Relaxed point defects in HfSe2 (P-3m1)

Each is one defect in a periodic cell, named by the atoms that it adds and removes. Nearby atoms may have rearranged, and its site needn't be the most stable one. Unless it was free, the lattice is the bulk crystal's, which may come from another functional.

One interstitial H atom (HHf36Se72, charge -1), relaxed in r2SCAN+rVV10:
109
Lattice="11.2552 -6.4982 -6.207 0 12.9963 -6.207 11.2552 6.4982 6.207" pbc="T T T"
Se 9.393 1.073 -7.77
Se 13.128 1.063 -7.768
Se 7.513 4.34 -7.771
Se 11.26 4.328 -7.753
Se 14.996 4.328 -7.756
Se 5.625 7.6 -7.772
Se 9.376 7.591 -7.755
Se 13.131 7.583 -7.763
Se 16.883 7.592 -7.757
Se 7.482 10.841 -7.764
Se 11.245 10.827 -7.757
Se 15.013 10.827 -7.756
Se 18.776 10.842 -7.764
Se 11.294 -2.211 -7.737
Se 3.726 10.89 -7.735
Hf 11.274 -0.052 -6.205
Hf 9.381 3.231 -6.217
Hf 13.13 3.217 -6.199
Hf 7.488 6.512 -6.217
Hf 11.251 6.499 -6.207
Hf 15.01 6.497 -6.207
Hf 5.588 9.791 -6.205
Hf 9.353 9.764 -6.2
Hf 13.129 9.752 -6.207
Hf 16.906 9.762 -6.2
Se 9.362 -1.069 -4.668
Se 13.127 -1.134 -4.653
Se 11.248 2.149 -4.656
Se 15.011 2.148 -4.657
Se 7.497 2.164 -4.666
Se 5.621 5.411 -4.667
Se 9.371 5.411 -4.671
Se 13.13 5.404 -4.664
Se 16.887 5.411 -4.666
Se 3.754 8.643 -4.663
Se 7.484 8.669 -4.658
Se 11.245 8.67 -4.661
Se 15.013 8.669 -4.661
Se 18.776 8.669 -4.659
Se 5.587 11.936 -4.658
Se 9.363 11.926 -4.656
Se 13.129 11.921 -4.667
Se 16.894 11.925 -4.657
Se 20.673 11.939 -4.657
Se 11.12 -4.255 -4.561
Se 1.876 11.759 -4.556
Se 1.876 1.086 -1.789
Se 9.363 1.077 -1.564
Se 13.128 1.073 -1.561
Se 16.896 1.075 -1.564
Se 7.517 4.341 -1.585
Se 11.255 4.331 -1.573
Se 15.005 4.33 -1.576
Se 18.742 4.341 -1.58
Se 5.61 7.571 -1.559
Se 9.376 7.586 -1.575
Se 13.129 7.583 -1.58
Se 16.881 7.586 -1.574
Se 7.492 10.836 -1.564
Se 11.249 10.833 -1.575
Se 15.009 10.832 -1.572
Se 9.377 14.1 -1.563
Se 13.13 14.067 -1.58
Se 5.564 1.074 -1.53
Se 20.693 1.072 -1.532
Se 3.71 4.286 -1.532
Se 11.276 17.388 -1.532
Hf 7.446 0.012 0.001
Hf 11.235 0.004 -0.008
Hf 15.023 0.005 -0.008
Hf 18.813 0.012 0.001
Hf 9.37 3.243 -0.022
Hf 13.13 3.246 -0.026
Hf 16.886 3.242 -0.021
Hf 20.629 3.249 -0.041
Hf 5.63 3.252 -0.04
Hf 3.726 6.444 0.002
Hf 7.496 6.496 -0.021
Hf 11.253 6.498 -0.023
Hf 15.004 6.497 -0.024
Hf 18.764 6.499 -0.02
Hf 5.62 9.732 -0.01
Hf 13.127 9.748 -0.025
Hf 9.373 9.75 -0.024
Hf 16.887 9.751 -0.024
Hf 7.513 13.01 -0.01
Hf 11.25 13.006 -0.021
Hf 15.01 13.007 -0.02
Hf 13.127 16.243 -0.037
Hf 9.416 16.292 0.002
Hf 0.18 0.103 0.088
Hf 3.569 0.104 0.09
Hf 1.875 3.041 0.085
H 1.874 1.084 0.673
Se 7.526 2.172 1.545
Se 11.255 2.172 1.536
Se 15.004 2.171 1.54
Se 18.734 2.174 1.544
Se 5.641 5.434 1.54
Se 9.382 5.417 1.532
Se 13.127 5.411 1.526
Se 16.877 5.417 1.529
Se 7.506 8.662 1.538
Se 11.249 8.666 1.525
Se 15.009 8.667 1.523
Se 9.382 11.91 1.539
Se 13.13 11.91 1.529
Se 11.248 15.139 1.545
Se 3.885 2.241 1.648

One interstitial H atom (HHf18Se36, charge +1), relaxed in HSE06:
55
Lattice="11.2552 0 0 5.6276 9.7473 0 0 0 12.414" pbc="T T T"
Hf 5.635 3.24 0.043
Hf 7.515 6.507 0.043
Hf 15.003 6.509 0.045
Se 11.264 2.169 1.418
Se 7.495 8.673 1.547
Se 11.259 8.665 1.545
Se 15.014 8.683 1.547
Se 3.747 2.166 1.553
Se 7.521 2.158 1.551
Se 5.632 5.415 1.568
Se 9.38 5.406 1.551
Se 13.135 5.407 1.553
H 11.271 2.146 2.892
Se 1.878 1.082 4.68
Se 5.63 1.082 4.671
Se 9.383 1.082 4.68
Se 3.751 4.328 4.674
Se 7.51 4.329 4.674
Se 11.258 4.331 4.678
Se 5.631 7.585 4.675
Se 9.382 7.581 4.67
Se 13.134 7.581 4.67
Hf 5.629 3.249 6.214
Hf 1.882 3.251 6.236
Hf 9.376 3.25 6.236
Hf 3.755 6.496 6.213
Hf 7.508 6.497 6.214
Hf 11.258 6.503 6.217
Hf 5.628 9.74 6.238
Hf 9.387 9.743 6.22
Hf 13.126 9.742 6.22
Se 3.756 2.16 7.767
Se 7.502 2.16 7.767
Se 11.257 2.165 7.772
Se 5.629 5.413 7.76
Se 9.384 5.418 7.766
Se 13.13 5.418 7.766
Se 7.51 8.661 7.767
Se 11.257 8.661 7.768
Se 15.004 8.661 7.767
Se 3.817 4.37 10.838
Se 7.451 4.368 10.842
Se 5.633 7.516 10.842
Se 1.853 1.106 10.898
Se 5.628 1.098 10.87
Se 9.403 1.1 10.885
Se 11.261 4.291 10.908
Se 9.378 7.576 10.871
Se 13.144 7.571 10.871
Hf 2.019 3.326 12.339
Hf 9.255 3.316 12.344
Hf 5.628 9.614 12.333
Hf 11.257 6.505 12.408
Hf 9.391 9.74 12.404
Hf 13.123 9.74 12.394

One interstitial H atom (HHf18Se36, atomic moments summing to 0.7 μB), relaxed in HSE06:
55
Lattice="11.2552 0 0 5.6276 9.7473 0 0 0 12.414" pbc="T T T"
Hf 3.677 0.047 0.038
Hf 7.489 0.008 0.015
Hf 1.878 3.171 0.036
Hf 3.746 6.49 0.013
Hf 11.267 6.51 0.007
Hf 0.044 0.027 0.051
H 1.873 1.081 0.569
Se 7.496 2.185 1.529
Se 5.636 5.407 1.526
Se 9.38 5.42 1.528
Se 3.815 2.204 1.586
Se 11.183 2.208 1.601
Se 13.135 5.401 1.551
Se 7.505 8.583 1.603
Se 11.244 8.678 1.552
Se 15.021 8.675 1.553
Se 1.877 1.08 4.664
Se 5.629 1.084 4.665
Se 9.379 1.083 4.665
Se 3.755 4.328 4.666
Se 7.504 4.33 4.671
Se 11.253 4.329 4.666
Se 5.63 7.575 4.667
Se 9.377 7.575 4.666
Se 13.132 7.577 4.665
Hf 1.876 3.249 6.207
Hf 5.629 3.247 6.217
Hf 9.379 3.246 6.216
Hf 3.751 6.495 6.212
Hf 7.503 6.493 6.217
Hf 11.256 6.496 6.212
Hf 5.626 9.743 6.206
Hf 9.382 9.741 6.206
Hf 13.131 9.742 6.209
Se 3.747 2.158 7.756
Se 7.503 2.159 7.759
Se 11.258 2.159 7.756
Se 5.626 5.412 7.761
Se 9.38 5.411 7.76
Se 13.13 5.411 7.756
Se 7.503 8.665 7.756
Se 11.256 8.66 7.755
Se 15.005 8.66 7.754
Se 1.889 1.095 10.731
Se 7.505 4.336 10.83
Se 5.612 1.066 10.881
Se 9.407 1.071 10.89
Se 3.725 4.332 10.88
Se 11.278 4.33 10.879
Se 5.628 7.616 10.888
Se 9.386 7.61 10.879
Se 13.137 7.589 10.873
Hf 5.646 3.262 12.366
Hf 9.389 3.258 12.38
Hf 7.512 6.503 12.379

One interstitial H atom (HHf18Se36, charge -1), loosely relaxed in HSE06:
55
Lattice="11.2552 0 0 5.6276 9.7473 0 0 0 12.414" pbc="T T T"
Hf 7.503 0.006 0.018
Hf 3.754 6.501 0.017
Hf 11.266 6.506 0.021
Hf 0.177 0.108 0.086
Hf 3.574 0.099 0.074
Hf 1.87 3.046 0.074
H 1.884 1.09 0.624
Se 7.501 2.183 1.519
Se 5.639 5.409 1.515
Se 9.372 5.412 1.512
Se 13.134 5.366 1.528
Se 11.218 8.691 1.531
Se 15.033 8.682 1.528
Se 3.891 2.242 1.621
Se 11.112 2.23 1.633
Se 7.489 8.511 1.625
Se 1.876 1.083 4.659
Se 5.635 1.081 4.664
Se 9.38 1.082 4.661
Se 3.754 4.338 4.664
Se 7.507 4.332 4.659
Se 11.258 4.335 4.665
Se 5.626 7.58 4.664
Se 9.385 7.58 4.665
Se 13.133 7.58 4.66
Hf 3.75 0.002 6.206
Hf 1.879 3.248 6.207
Hf 9.38 3.248 6.206
Hf 5.631 3.251 6.206
Hf 7.505 6.497 6.205
Hf 11.261 6.499 6.209
Hf 15.006 6.5 6.211
Hf 5.626 9.746 6.208
Hf 13.134 9.744 6.205
Se 3.757 2.166 7.746
Se 11.254 2.166 7.746
Se 7.504 8.66 7.745
Se 11.256 8.665 7.75
Se 7.503 2.163 7.751
Se 5.628 5.414 7.753
Se 9.381 5.414 7.751
Se 13.133 5.411 7.754
Se 15.011 8.664 7.756
Se 1.874 1.078 10.629
Se 7.504 4.33 10.819
Se 5.583 1.054 10.903
Se 9.425 1.059 10.906
Se 3.699 4.308 10.904
Se 11.307 4.307 10.908
Se 5.629 7.638 10.906
Se 9.382 7.64 10.903
Se 13.133 7.584 10.876
Hf 5.617 3.247 12.354
Hf 9.377 3.252 12.363
Hf 7.505 6.494 12.353

One Hf vacancy (Hf17Se36, charge -4), loosely relaxed in r2SCAN+rVV10:
53
Lattice="11.2552 0 0 5.6276 9.7473 0 0 0 12.414" pbc="T T T"
Hf 9.465 3.11 0.002
Hf 11.237 6.488 0.077
Se 3.781 2.177 1.546
Se 5.634 5.395 1.542
Se 9.344 5.4 1.504
Se 13.161 5.392 1.493
Se 7.521 8.66 1.548
Se 11.246 8.695 1.502
Se 7.49 2.176 1.552
Se 11.264 2.214 1.583
Se 14.963 8.639 1.576
Se 1.875 1.082 4.646
Se 9.382 1.084 4.646
Se 11.256 4.317 4.637
Se 5.633 7.586 4.643
Se 9.371 7.588 4.636
Se 13.143 7.588 4.636
Se 5.631 1.093 4.663
Se 3.753 4.331 4.657
Se 7.5 4.33 4.657
Hf 0 0 6.201
Hf 3.746 0.001 6.201
Hf 7.51 0 6.201
Hf 1.876 3.247 6.209
Hf 5.625 3.25 6.239
Hf 9.384 3.25 6.206
Hf 3.754 6.498 6.193
Hf 7.498 6.494 6.196
Hf 11.256 6.497 6.164
Se 9.382 5.415 7.744
Se 13.13 5.415 7.743
Se 11.252 8.654 7.738
Se 3.74 2.157 7.769
Se 7.51 2.158 7.766
Se 11.251 2.161 7.759
Se 5.627 5.427 7.767
Se 7.5 8.662 7.754
Se 15.007 8.663 7.755
Se 1.919 1.102 10.813
Se 9.37 1.084 10.846
Se 5.626 7.53 10.811
Se 5.642 1.047 10.886
Se 3.727 4.349 10.896
Se 7.539 4.34 10.894
Se 11.26 4.34 10.859
Se 9.396 7.576 10.851
Se 13.11 7.57 10.867
Hf 5.646 3.25 12.32
Hf 3.614 0.008 12.405
Hf 7.644 0.003 12.407
Hf 1.818 3.119 12.411
Hf 3.825 6.619 12.401
Hf 7.421 6.631 12.395

One Hf vacancy (Hf17Se36, charge -2), relaxed in r2SCAN+rVV10:
53
Lattice="11.2552 0 0 5.6276 9.7473 0 0 0 12.414" pbc="T T T"
Hf 11.281 6.514 0.028
Hf 15.05 6.599 0.058
Hf 13.153 9.707 0.262
Se 11.044 1.772 0.958
Se 3.64 2.196 1.478
Se 13.086 5.271 1.48
Se 7.6 8.659 1.541
Se 7.454 2.275 1.617
Se 5.64 5.405 1.558
Se 9.413 5.461 1.589
Se 11.2 8.666 1.603
Se 14.892 8.532 1.717
Se 1.869 1.091 4.647
Se 9.375 1.086 4.647
Se 11.254 4.325 4.646
Se 9.37 7.582 4.648
Se 5.626 1.096 4.651
Se 3.746 4.334 4.653
Se 7.498 4.331 4.657
Se 5.62 7.584 4.654
Se 13.13 7.576 4.655
Hf 3.745 -0.001 6.199
Hf 11.25 0.002 6.204
Hf 1.883 3.254 6.216
Hf 5.623 3.257 6.217
Hf 9.376 3.252 6.207
Hf 3.75 6.497 6.206
Hf 7.496 6.502 6.202
Hf 11.245 6.502 6.192
Hf 13.12 9.742 6.195
Se 3.749 2.158 7.756
Se 7.501 2.16 7.763
Se 11.249 2.165 7.764
Se 5.624 5.421 7.76
Se 9.376 5.415 7.752
Se 13.12 5.419 7.758
Se 7.499 8.666 7.752
Se 11.249 8.664 7.753
Se 15 8.67 7.761
Se 2.06 1.118 10.688
Se 7.448 4.329 10.813
Se 3.785 4.384 10.807
Se 11.19 4.439 10.793
Se 9.392 7.565 10.849
Se 5.783 1.055 10.926
Se 5.589 7.487 10.858
Se 13.163 7.697 10.927
Se 9.816 1.071 11.427
Hf 1.915 3.213 12.146
Hf 3.651 0.008 12.349
Hf 5.618 3.237 12.383
Hf 9.265 3.468 12.402
Hf 7.401 6.679 12.41

One Hf vacancy (Hf17Se36), loosely relaxed in r2SCAN+rVV10:
53
Lattice="11.2552 0 0 5.6276 9.7473 0 0 0 12.414" pbc="T T T"
Hf 15.083 6.648 0.021
Hf 13.068 9.745 0.047
Hf 3.753 0.011 0.069
Se 11.165 0.67 0.1
Hf 5.647 3.266 0.088
Hf 11.252 6.52 0.073
Hf 7.43 6.662 0.051
Se 7.501 8.812 1.541
Se 15 8.814 1.517
Se 7.57 2.218 1.584
Se 3.706 2.25 1.586
Se 9.385 5.385 1.563
Se 13.148 5.409 1.564
Se 5.634 5.471 1.604
Se 11.248 8.678 1.635
Se 1.872 1.099 4.678
Se 5.627 1.099 4.677
Se 9.383 1.099 4.677
Se 3.751 4.338 4.683
Se 7.502 4.339 4.682
Se 11.253 4.336 4.671
Se 5.628 7.597 4.678
Se 9.372 7.592 4.67
Se 13.137 7.594 4.666
Hf 3.749 0.007 6.229
Hf 7.502 0.006 6.227
Hf 11.254 0.011 6.237
Hf 5.627 3.259 6.233
Hf 9.378 3.261 6.236
Hf 13.128 3.261 6.236
Hf 7.502 6.51 6.229
Hf 11.255 6.511 6.218
Hf 15.008 6.509 6.225
Se 3.746 2.17 7.791
Se 7.504 2.17 7.792
Se 11.252 2.179 7.788
Se 5.625 5.426 7.776
Se 9.385 5.43 7.784
Se 13.123 5.429 7.783
Se 7.504 8.674 7.786
Se 11.254 8.672 7.781
Se 15.002 8.672 7.782
Se 3.847 4.381 10.819
Se 9.35 1.133 10.869
Se 1.857 1.172 10.927
Se 5.618 1.158 10.888
Se 11.265 4.34 10.919
Se 7.468 4.376 10.858
Se 5.64 7.46 10.853
Se 9.397 7.625 10.914
Se 13.115 7.612 10.899
Hf 2.075 3.414 12.274
Hf 9.246 3.363 12.304

One Hf vacancy (Hf17Se36, charge -3, atomic moments summing to 0.7 μB), relaxed in r2SCAN+rVV10:
53
Lattice="11.2552 0 0 5.6276 9.7473 0 0 0 12.414" pbc="T T T"
Hf 9.477 3.118 0.014
Hf 11.231 6.474 0.047
Se 3.797 2.175 1.538
Se 5.634 5.4 1.546
Se 9.363 5.406 1.514
Se 13.148 5.4 1.518
Se 7.543 8.659 1.53
Se 11.248 8.664 1.52
Se 7.51 2.154 1.551
Se 11.293 2.192 1.559
Se 14.94 8.601 1.572
Se 1.875 1.081 4.641
Se 9.384 1.079 4.641
Se 11.256 4.324 4.641
Se 5.628 7.582 4.638
Se 9.375 7.581 4.637
Se 13.137 7.584 4.638
Se 5.631 1.084 4.654
Se 3.758 4.33 4.654
Se 7.504 4.33 4.652
Hf 1.875 3.244 6.201
Hf 5.63 3.244 6.222
Hf 9.382 3.244 6.2
Hf 3.756 6.499 6.193
Hf 7.502 6.498 6.194
Hf 11.26 6.497 6.171
Hf 5.629 9.744 6.196
Hf 9.373 9.746 6.195
Hf 13.139 9.745 6.198
Se 9.381 5.413 7.74
Se 13.13 5.411 7.741
Se 11.254 8.658 7.738
Se 3.748 2.16 7.755
Se 7.511 2.158 7.76
Se 11.256 2.159 7.754
Se 5.627 5.417 7.754
Se 7.503 8.662 7.753
Se 15.01 8.662 7.753
Se 1.958 1.122 10.823
Se 11.275 4.331 10.847
Se 5.622 7.549 10.841
Se 9.396 7.574 10.838
Se 5.664 1.069 10.87
Se 9.377 1.07 10.873
Se 3.762 4.334 10.867
Se 7.549 4.327 10.88
Se 13.114 7.553 10.853
Hf 5.675 3.258 12.343
Hf 3.661 0.007 12.392
Hf 1.847 3.151 12.412
Hf 3.812 6.572 12.385
Hf 7.433 6.612 12.385
Hf 13.246 9.728 12.404

One Hf vacancy (Hf17Se36, charge -1, atomic moments summing to 0.6 μB), relaxed in r2SCAN+rVV10:
53
Lattice="11.2552 0 0 5.6276 9.7473 0 0 0 12.414" pbc="T T T"
Hf 11.266 6.516 0.006
Hf 15.018 6.566 0.1
Hf 13.137 9.705 0.229
Se 11.064 1.733 0.949
Se 3.659 2.186 1.495
Se 13.058 5.278 1.51
Se 7.574 8.69 1.485
Se 7.47 2.259 1.602
Se 5.645 5.406 1.578
Se 9.404 5.458 1.585
Se 11.189 8.667 1.595
Se 14.887 8.544 1.711
Se 1.868 1.09 4.644
Se 5.622 1.09 4.647
Se 9.376 1.084 4.646
Se 11.251 4.325 4.646
Se 9.367 7.585 4.648
Se 3.746 4.335 4.657
Se 7.497 4.335 4.658
Se 5.617 7.585 4.655
Se 13.129 7.58 4.653
Hf 3.743 0.004 6.201
Hf 7.49 -0.001 6.196
Hf 11.249 0.004 6.205
Hf 9.375 3.248 6.203
Hf 1.877 3.251 6.212
Hf 5.626 3.252 6.206
Hf 7.493 6.505 6.205
Hf 11.245 6.501 6.194
Hf 15.002 6.501 6.21
Se 9.374 5.417 7.748
Se 3.748 2.164 7.756
Se 7.501 2.161 7.762
Se 11.246 2.166 7.763
Se 5.621 5.417 7.758
Se 13.116 5.419 7.758
Se 7.499 8.668 7.756
Se 11.246 8.664 7.752
Se 14.998 8.674 7.763
Se 2.061 1.139 10.693
Se 7.451 4.325 10.82
Se 3.791 4.393 10.81
Se 11.208 4.416 10.807
Se 9.384 7.571 10.837
Se 5.794 1.083 10.9
Se 5.574 7.517 10.91
Se 13.165 7.672 10.926
Se 9.836 1.045 11.407
Hf 1.93 3.236 12.186
Hf 3.703 0.029 12.318
Hf 5.618 3.249 12.412
Hf 9.273 3.453 12.402
Hf 7.419 6.647 12.409

One Hf vacancy (Hf17Se36, charge +2), relaxed in r2SCAN+rVV10:
53
Lattice="11.2552 0 0 5.6276 9.7473 0 0 0 12.414" pbc="T T T"
Hf 9.44 9.731 0.021
Hf 5.633 3.245 0.091
Hf 14.956 6.55 0.142
Hf 7.529 6.589 0.172
Se 3.698 2.203 1.549
Se 7.586 2.175 1.531
Se 9.406 5.298 1.538
Se 13.104 5.298 1.544
Se 14.993 8.715 1.543
Se 5.625 5.434 1.608
Se 11.256 8.614 1.606
Se 7.525 8.729 1.568
Se 9.376 7.596 4.648
Se 13.14 7.594 4.649
Se 1.88 1.102 4.663
Se 5.631 1.111 4.662
Se 9.384 1.104 4.655
Se 3.764 4.341 4.677
Se 7.498 4.342 4.677
Se 11.259 4.336 4.655
Se 5.635 7.59 4.663
Hf 3.758 0.009 6.217
Hf 7.505 0.014 6.21
Hf 11.257 0.014 6.209
Hf 5.628 3.254 6.236
Hf 9.382 3.264 6.222
Hf 13.132 3.263 6.224
Hf 7.515 6.516 6.214
Hf 11.257 6.51 6.204
Hf 15.011 6.517 6.212
Se 3.748 2.17 7.786
Se 7.513 2.169 7.786
Se 11.257 2.173 7.77
Se 5.631 5.446 7.788
Se 9.389 5.431 7.773
Se 13.125 5.435 7.768
Se 7.511 8.682 7.768
Se 11.262 8.671 7.767
Se 15.002 8.68 7.765
Se 3.863 4.409 10.793
Se 7.401 4.417 10.799
Se 5.628 7.538 10.843
Se 9.375 1.03 10.861
Se 1.862 1.05 10.896
Se 5.625 1.125 10.851
Se 11.257 4.225 10.91
Se 13.141 7.545 10.872
Se 9.361 7.564 10.893
Hf 2.112 3.354 12.203
Hf 9.148 3.373 12.207
Se 5.582 9.589 12.16
Hf 11.25 6.485 12.401
Hf 13.041 9.714 12.406

One Hf vacancy (Hf17Se36, charge +1, atomic moments summing to 0.6 μB), loosely relaxed in r2SCAN+rVV10:
53
Lattice="11.2552 0 0 5.6276 9.7473 0 0 0 12.414" pbc="T T T"
Hf 11.252 6.465 0.023
Hf 9.42 9.706 0.022
Hf 13.069 9.699 0.003
Hf 5.633 3.215 0.088
Hf 7.47 6.598 0.108
Hf 15.024 6.57 0.083
Se 7.579 2.168 1.547
Se 9.384 5.308 1.531
Se 13.128 5.314 1.544
Se 14.993 8.728 1.523
Se 7.508 8.752 1.541
Se 3.7 2.187 1.557
Se 5.632 5.412 1.609
Se 11.254 8.612 1.604
Se 9.375 7.59 4.65
Se 13.137 7.588 4.647
Se 1.875 1.097 4.657
Se 5.629 1.1 4.661
Se 9.384 1.098 4.654
Se 3.755 4.336 4.669
Se 7.502 4.336 4.668
Se 11.257 4.334 4.656
Se 5.631 7.591 4.662
Hf 3.751 0.005 6.212
Hf 7.506 0.004 6.207
Hf 11.256 0.013 6.212
Hf 5.627 3.255 6.222
Hf 9.38 3.259 6.218
Hf 13.13 3.256 6.22
Hf 7.51 6.509 6.209
Hf 11.258 6.509 6.203
Hf 15.008 6.511 6.207
Se 3.75 2.166 7.776
Se 7.506 2.164 7.773
Se 11.254 2.173 7.77
Se 5.627 5.433 7.767
Se 9.387 5.426 7.767
Se 13.124 5.425 7.764
Se 7.506 8.671 7.765
Se 11.257 8.671 7.762
Se 15.006 8.671 7.762
Se 3.86 4.367 10.797
Se 7.415 4.372 10.809
Se 5.634 7.424 10.827
Se 1.878 1.081 10.888
Se 5.623 1.111 10.859
Se 9.358 1.059 10.854
Se 11.262 4.233 10.916
Se 13.131 7.542 10.88
Se 9.381 7.554 10.894
Hf 2.104 3.35 12.227
Hf 9.168 3.342 12.227
Se 11.224 0.228 12.346

One Hf vacancy (Hf17Se36, charge +2), loosely relaxed in HSE06:
53
Lattice="11.2552 0 0 5.6276 9.7473 0 0 0 12.414" pbc="T T T"
Hf 9.435 9.72 0.027
Hf 5.633 3.251 0.087
Hf 14.951 6.548 0.15
Hf 7.539 6.597 0.184
Se 3.708 2.205 1.536
Se 7.576 2.18 1.52
Se 9.398 5.286 1.531
Se 13.111 5.288 1.536
Se 14.991 8.712 1.535
Se 5.627 5.437 1.601
Se 11.261 8.602 1.597
Se 7.527 8.73 1.568
Se 13.139 7.597 4.649
Se 1.882 1.104 4.66
Se 5.631 1.112 4.667
Se 9.383 1.105 4.657
Se 3.761 4.343 4.678
Se 7.5 4.344 4.676
Se 11.26 4.341 4.658
Se 5.634 7.594 4.665
Se 9.378 7.599 4.654
Hf 3.755 0.014 6.211
Hf 7.506 0.014 6.205
Hf 11.26 0.02 6.203
Hf 5.63 3.261 6.23
Hf 9.384 3.266 6.215
Hf 13.131 3.262 6.217
Hf 7.513 6.517 6.208
Hf 11.26 6.514 6.2
Hf 15.01 6.52 6.205
Se 3.75 2.176 7.771
Se 7.512 2.172 7.769
Se 11.256 2.177 7.758
Se 5.629 5.449 7.772
Se 9.389 5.434 7.756
Se 13.129 5.434 7.753
Se 7.509 8.682 7.755
Se 11.259 8.676 7.752
Se 15.007 8.683 7.75
Se 3.866 4.42 10.799
Se 7.398 4.434 10.811
Se 1.839 1.033 10.935
Se 9.399 1.006 10.894
Se 5.62 1.118 10.866
Se 11.256 4.206 10.931
Se 13.135 7.538 10.885
Se 5.627 7.573 10.879
Se 9.366 7.556 10.901
Hf 2.123 3.352 12.202
Hf 9.139 3.371 12.208
Se 5.576 9.585 12.185
Hf 11.248 6.469 12.403
Hf 13.039 9.708 12.411

One Hf vacancy (Hf17Se36, charge +1, atomic moments summing to 0.6 μB), relaxed in HSE06:
53
Lattice="11.2552 0 0 5.6276 9.7473 0 0 0 12.414" pbc="T T T"
Hf 11.253 6.461 0.025
Hf 9.418 9.702 0.031
Hf 13.066 9.69 0.01
Hf 5.634 3.224 0.088
Hf 7.474 6.61 0.122
Hf 15.02 6.575 0.095
Se 3.708 2.194 1.548
Se 7.574 2.172 1.534
Se 9.379 5.309 1.526
Se 13.136 5.312 1.537
Se 15.002 8.736 1.509
Se 7.508 8.759 1.531
Se 5.63 5.414 1.606
Se 11.255 8.609 1.601
Se 1.877 1.096 4.663
Se 5.628 1.097 4.662
Se 9.385 1.095 4.658
Se 3.756 4.335 4.673
Se 7.503 4.336 4.673
Se 11.256 4.332 4.656
Se 5.63 7.588 4.661
Se 9.378 7.588 4.656
Se 13.136 7.589 4.654
Hf 3.752 0.004 6.207
Hf 7.505 0.006 6.202
Hf 11.257 0.007 6.206
Hf 5.628 3.253 6.217
Hf 9.382 3.256 6.213
Hf 13.129 3.257 6.214
Hf 7.507 6.511 6.206
Hf 11.258 6.505 6.199
Hf 15.01 6.51 6.203
Se 11.258 8.668 7.748
Se 15.005 8.671 7.749
Se 3.748 2.167 7.762
Se 7.508 2.166 7.761
Se 11.256 2.168 7.755
Se 5.628 5.43 7.754
Se 9.384 5.425 7.753
Se 13.129 5.426 7.753
Se 7.507 8.672 7.754
Se 3.867 4.378 10.801
Se 7.405 4.389 10.816
Se 1.859 1.074 10.921
Se 5.623 1.109 10.876
Se 9.376 1.052 10.887
Se 11.261 4.223 10.939
Se 5.631 7.433 10.861
Se 13.125 7.537 10.889
Se 9.384 7.551 10.906
Hf 2.12 3.358 12.226
Hf 9.15 3.358 12.227
Se 11.218 0.2 12.323

One Hf vacancy (Hf17Se36), loosely relaxed in HSE06:
53
Lattice="11.2552 0 0 5.6276 9.7473 0 0 0 12.414" pbc="T T T"
Hf 15.082 6.65 0.017
Hf 3.733 0.007 0.089
Se 11.107 0.678 0.068
Hf 5.643 3.259 0.088
Hf 11.241 6.499 0.08
Hf 7.419 6.663 0.062
Hf 13.037 9.73 0.06
Se 7.488 8.804 1.517
Se 14.994 8.828 1.482
Se 7.554 2.211 1.582
Se 3.71 2.256 1.591
Se 9.364 5.372 1.555
Se 13.16 5.413 1.557
Se 5.616 5.456 1.599
Se 11.235 8.658 1.634
Se 1.885 1.099 4.684
Se 5.64 1.103 4.678
Se 9.389 1.103 4.677
Se 3.763 4.344 4.68
Se 7.508 4.34 4.69
Se 11.269 4.342 4.679
Se 5.642 7.596 4.682
Se 9.385 7.601 4.674
Se 13.143 7.596 4.674
Hf 3.763 0.013 6.224
Hf 7.513 0.011 6.22
Hf 11.261 0.014 6.227
Hf 1.89 3.263 6.231
Hf 5.63 3.263 6.23
Hf 9.391 3.264 6.23
Hf 3.766 6.512 6.221
Hf 7.517 6.514 6.226
Hf 11.261 6.515 6.216
Se 3.757 2.172 7.784
Se 7.513 2.177 7.776
Se 11.268 2.18 7.773
Se 5.638 5.431 7.77
Se 9.393 5.43 7.774
Se 13.134 5.435 7.766
Se 7.513 8.682 7.77
Se 11.268 8.676 7.766
Se 15.013 8.675 7.769
Se 3.859 4.39 10.815
Se 9.337 1.122 10.885
Se 5.602 1.152 10.902
Se 11.264 4.313 10.942
Se 7.457 4.377 10.871
Se 5.634 7.45 10.867
Se 9.392 7.617 10.935
Se 13.097 7.602 10.911
Se 1.816 1.179 10.983
Hf 2.1 3.43 12.279
Hf 9.223 3.361 12.313

One Hf vacancy (Hf17Se36, charge -1, atomic moments summing to 0.7 μB), loosely relaxed in HSE06:
53
Lattice="11.2552 0 0 5.6276 9.7473 0 0 0 12.414" pbc="T T T"
Hf 11.268 6.514 0.01
Hf 15.001 6.559 0.152
Hf 13.143 9.699 0.253
Se 11.052 1.74 0.932
Se 7.562 8.692 1.427
Se 3.661 2.173 1.471
Se 13.052 5.251 1.496
Se 7.47 2.267 1.597
Se 5.663 5.387 1.58
Se 9.395 5.473 1.584
Se 11.156 8.672 1.578
Se 14.873 8.537 1.722
Se 1.869 1.089 4.655
Se 5.622 1.09 4.656
Se 9.377 1.084 4.655
Se 3.744 4.337 4.666
Se 7.494 4.336 4.662
Se 11.248 4.331 4.657
Se 5.615 7.586 4.657
Se 9.368 7.589 4.653
Se 13.128 7.585 4.659
Hf 3.742 0.006 6.202
Hf 7.493 0.002 6.196
Hf 11.25 0.002 6.205
Hf 9.373 3.25 6.203
Hf 5.622 3.253 6.207
Hf 13.127 3.251 6.211
Hf 7.493 6.507 6.205
Hf 11.248 6.503 6.197
Hf 14.999 6.503 6.208
Se 9.375 5.419 7.744
Se 13.119 5.418 7.749
Se 11.245 8.666 7.741
Se 3.742 2.165 7.751
Se 7.497 2.165 7.751
Se 11.245 2.164 7.754
Se 5.619 5.421 7.754
Se 7.499 8.67 7.752
Se 14.999 8.672 7.751
Se 2.072 1.141 10.689
Se 7.446 4.331 10.821
Se 3.803 4.425 10.826
Se 11.204 4.42 10.816
Se 9.394 7.548 10.833
Se 5.822 1.075 10.913
Se 5.579 7.518 10.955
Se 13.174 7.668 10.954
Se 9.841 1.062 11.43
Hf 1.937 3.228 12.165
Hf 3.722 0.044 12.263
Hf 5.616 3.245 12.406
Hf 9.268 3.462 12.406
Hf 7.433 6.614 12.4
